Relaxed structures: Fm-3m TiN(100) on P63/mmc Tm(0001)

8 cells of TiN(100) on 7 of Tm(0001), with [01-1] along [1-100]; the film is strained by +3.7% and +2.7% in the plane and −1.1% along its normal. The learned potential PET-MAD placed the film on the substrate, for up to three pairs of terminations. DFT then relaxed up to 6 Å on each side of the interface, with the rest of the substrate held and the rest of the film rigid, and the same atoms of each slab alone.

The interface (48 N, 48 Ti and 35 Tm atoms), relaxed in r2SCAN+rVV10:
131
Lattice="0 6.1451 0 -12.4175 -3.0725 0 0 0 38.4" pbc="T T F"
Tm -10.643 -2.062 6.965
Tm -8.869 1.011 6.965
Tm -5.321 1.011 6.965
Tm -1.773 1.011 6.965
Tm -7.095 4.083 6.965
Tm -3.547 4.083 6.965
Tm 0.001 4.083 6.965
Tm -8.869 -1.027 9.751
Tm -5.321 -1.027 9.751
Tm -10.643 2.046 9.751
Tm -7.095 2.046 9.751
Tm -3.547 2.046 9.751
Tm 0.001 2.046 9.751
Tm -1.773 5.118 9.751
Tm -10.644 -2.048 12.65
Tm -8.87 1.024 12.65
Tm -5.322 1.024 12.65
Tm -1.774 1.024 12.65
Tm -7.096 4.097 12.65
Tm -3.548 4.097 12.65
Tm 0 4.097 12.65
Tm -12.362 -0.959 15.397
Tm -8.825 -0.956 15.378
Tm -5.335 -0.993 15.368
Tm -10.736 2.121 15.363
Tm -7.181 2.103 15.391
Tm -3.564 2.058 15.444
Tm -1.815 5.146 15.365
Tm -10.342 -2.161 18.225
Tm -9.33 0.912 18.213
Tm -1.406 0.907 18.233
Tm -6.97 3.986 18.244
Tm -3.639 4.045 18.245
Tm -0.301 3.979 18.245
Tm -5.769 0.915 18.265
N -9.933 -2.169 20.514
N -9.816 0.904 20.504
N -6.705 0.907 20.497
N -3.689 0.901 20.499
N -0.641 0.905 20.493
N -6.79 3.979 20.549
N -3.667 3.982 20.543
N -0.538 3.976 20.541
Ti -5.198 -0.655 20.734
Ti -11.441 -0.63 20.687
Ti -8.29 -0.627 20.691
Ti -11.447 2.435 20.688
Ti -8.301 2.441 20.689
Ti -2.164 2.442 20.716
Ti -5.194 2.465 20.733
Ti -2.154 5.506 20.722
Ti -9.876 -2.163 22.646
Ti -9.882 0.907 22.646
N -11.435 -0.629 22.673
N -8.326 -0.629 22.677
N -5.224 -0.634 22.706
Ti -6.77 0.91 22.665
Ti -3.675 0.905 22.703
Ti -0.571 0.909 22.654
N -11.435 2.444 22.673
N -8.326 2.445 22.677
N -5.226 2.449 22.705
N -2.12 2.447 22.694
Ti -6.778 3.979 22.682
Ti -3.669 3.978 22.704
Ti -0.572 3.975 22.666
N -2.12 5.512 22.696
Ti -11.431 -0.628 24.75
N -9.883 -2.164 24.77
Ti -8.338 -0.625 24.753
Ti -5.225 -0.625 24.764
N -9.882 0.908 24.77
N -6.78 0.908 24.778
N -3.673 0.907 24.787
N -0.568 0.907 24.775
Ti -11.43 2.447 24.751
Ti -8.337 2.443 24.753
Ti -5.227 2.443 24.763
Ti -2.12 2.441 24.76
N -6.782 3.981 24.783
N -3.673 3.981 24.791
N -0.566 3.981 24.778
Ti -2.118 5.519 24.76
N -11.434 -0.627 26.841
N -8.329 -0.627 26.841
N -5.225 -0.627 26.841
N -11.434 2.445 26.841
N -8.329 2.445 26.841
N -5.225 2.445 26.841
N -2.12 2.445 26.841
N -2.12 5.518 26.841
Ti -9.885 -2.163 26.863
Ti -9.885 0.909 26.863
Ti -6.781 0.909 26.863
Ti -3.676 0.909 26.863
Ti -0.572 0.909 26.863
Ti -6.781 3.982 26.863
Ti -3.676 3.982 26.863
Ti -0.572 3.982 26.863
N -9.881 -2.164 28.946
Ti -11.435 -0.628 28.926
Ti -8.331 -0.628 28.926
Ti -5.226 -0.628 28.926
N -9.881 0.909 28.946
N -6.777 0.909 28.946
N -3.672 0.909 28.946
N -0.568 0.909 28.946
Ti -11.435 2.444 28.926
Ti -8.331 2.444 28.926
Ti -5.226 2.444 28.926
Ti -2.122 2.444 28.926
N -6.777 3.981 28.946
N -3.672 3.981 28.946
N -0.568 3.981 28.946
Ti -2.122 5.517 28.926
Ti -9.881 -2.165 30.896
Ti -9.881 0.908 30.896
Ti -6.777 0.907 30.896
Ti -3.672 0.907 30.896
Ti -0.568 0.908 30.896
Ti -6.777 3.98 30.896
Ti -3.672 3.98 30.896
Ti -0.568 3.98 30.896
N -11.431 -0.627 31.049
N -8.326 -0.627 31.049
N -5.222 -0.627 31.049
N -11.431 2.446 31.049
N -8.326 2.446 31.049
N -5.222 2.446 31.049
N -2.118 2.446 31.049
N -2.118 5.518 31.049

The strained slab of Fm-3m TiN(100) alone (48 N and 48 Ti atoms), relaxed in r2SCAN+rVV10:
96
Lattice="0 6.1451 0 -12.4175 -3.0725 0 0 0 24" pbc="T T F"
N -9.942 -2.057 6.753
N -9.942 1.015 6.753
N -6.838 1.016 6.753
N -3.733 1.016 6.753
N -0.629 1.016 6.753
N -6.838 4.088 6.753
N -3.733 4.088 6.753
N -0.629 4.088 6.753
Ti -11.495 -0.521 6.902
Ti -8.391 -0.521 6.902
Ti -5.286 -0.521 6.902
Ti -2.182 -0.521 6.902
Ti -11.495 2.551 6.902
Ti -8.391 2.551 6.902
Ti -5.286 2.551 6.902
Ti -2.182 2.551 6.902
Ti -9.943 -2.057 8.883
N -11.495 -0.521 8.856
N -8.39 -0.521 8.856
N -5.286 -0.521 8.856
N -2.182 -0.521 8.856
Ti -9.943 1.016 8.883
Ti -6.838 1.016 8.883
Ti -3.734 1.016 8.883
Ti -0.63 1.016 8.883
N -11.495 2.552 8.856
N -8.39 2.552 8.856
N -5.286 2.552 8.856
N -2.182 2.552 8.856
Ti -6.838 4.088 8.883
Ti -3.734 4.088 8.883
Ti -0.63 4.088 8.883
Ti -11.495 -0.52 10.94
Ti -8.391 -0.52 10.94
Ti -5.286 -0.52 10.94
Ti -2.182 -0.52 10.94
Ti -11.495 2.552 10.94
Ti -8.391 2.552 10.94
Ti -5.286 2.552 10.94
Ti -2.182 2.552 10.94
N -9.943 -2.057 10.977
N -9.943 1.016 10.977
N -6.838 1.016 10.977
N -3.734 1.016 10.977
N -0.629 1.016 10.977
N -6.838 4.088 10.977
N -3.734 4.088 10.977
N -0.629 4.088 10.977
N -11.493 -0.521 13.031
N -8.389 -0.52 13.031
N -5.284 -0.52 13.031
N -2.18 -0.52 13.031
N -11.493 2.552 13.031
N -8.389 2.552 13.031
N -5.284 2.552 13.031
N -2.18 2.552 13.031
Ti -9.944 -2.056 13.054
Ti -9.944 1.016 13.054
Ti -6.84 1.016 13.054
Ti -3.736 1.016 13.054
Ti -0.631 1.016 13.054
Ti -6.84 4.089 13.054
Ti -3.736 4.089 13.054
Ti -0.631 4.089 13.054
N -9.941 -2.057 15.137
Ti -11.494 -0.521 15.117
Ti -8.39 -0.521 15.117
Ti -5.285 -0.521 15.117
Ti -2.181 -0.521 15.117
N -9.941 1.015 15.137
N -6.836 1.015 15.137
N -3.732 1.015 15.137
N -0.627 1.015 15.137
Ti -11.494 2.551 15.117
Ti -8.39 2.551 15.117
Ti -5.285 2.551 15.117
Ti -2.181 2.551 15.117
N -6.836 4.088 15.137
N -3.732 4.088 15.137
N -0.627 4.088 15.137
Ti -9.94 -2.058 17.087
Ti -9.94 1.014 17.087
Ti -6.836 1.014 17.087
Ti -3.732 1.014 17.087
Ti -0.627 1.014 17.087
Ti -6.836 4.087 17.087
Ti -3.732 4.087 17.087
Ti -0.627 4.087 17.087
N -11.49 -0.52 17.24
N -8.386 -0.52 17.24
N -5.281 -0.52 17.24
N -2.177 -0.52 17.24
N -11.49 2.552 17.24
N -8.386 2.552 17.24
N -5.281 2.552 17.24
N -2.177 2.553 17.24
